Orthorhombic Hf3SeS from first principles

Hf3SeS was built from Zr3Se2 (I4/mmm; itself a constructed crystal) by replacing 50% of the Se by S in an ordered pattern, then replacing Zr by Hf.

r2SCAN: meta-GGA DFT (our DFT code), gave the structure
PBEsol: plane-wave DFT (our DFT code), relaxed for itself
PET-OMat-S: machine-learned potential, relaxed for itself
r2SCAN+rVV10: meta-GGA DFT (our DFT code), relaxed for itself

Computing times, on virtual CPUs of a shared Intel Xeon server
Method | k-points | One run
r2SCAN (our DFT code) | 7×7×7 | 3 min on 4 CPUs
PBEsol (our DFT code) | 7×7×7 | 2.4 min on 2 CPUs
SCAN+rVV10 (VASP) | 7×7×7 | not given
r2SCAN+rVV10 (our DFT code) | 7×7×7 | 3.7 min on 2 CPUs
HSE06 (our DFT code) | 7×7×7 | 3.2 min on 16 CPUs
B3PW91 (VASP) | 3×3×3 | not given
PET-OMat-S | n/a | under 1 s on 1 CPU
One run is the wall time to compute the 10-atom cell from scratch, at fixed geometry with those k-points, plus any analysis of its bands, orbitals and charges, which differs between methods. Semilocal runs correct the energies, forces and stresses of B3PW91 (VASP) for a coarse k-mesh, and a single run's time leaves them out.

The formation energy's elemental references include the S8 molecule.

The crystal is orthorhombic (Cmcm). Its primitive cell in POSCAR format:
Hf3SeS
1.0
3.5006 3.5006 0
3.5046 -3.5046 0
-1.7503 -1.7503 -8.4544
Se S Hf
2 2 6
Direct
0.827 0 0.6541
0.673 0.5 0.3459
0.3415 0.5 0.683
0.1585 0 0.317
0.9993 0 0.9985
0.5007 0.5 0.0015
0.6087 0 0.2174
0.1086 0.5 0.2171
0.8913 0.5 0.7826
0.3914 0 0.7829

Method | Formation energy (eV/atom) | Volume per atom (Å³) | Bulk modulus (GPa) | Highest TO phonon at Γ (cm⁻¹)
r2SCAN | −1.165 | 20.74 | n/a | 288
PBEsol | −1.085 | 19.40 | n/a | 296
PET-OMat-S | −0.988 | 21.74 | 39 | 271
r2SCAN+rVV10 | −1.204 | 19.99 | n/a | n/a

It has no band gap in r2SCAN. It has none in HSE06 either.

At 0 K, r2SCAN finds no imaginary vibration at the zone centre.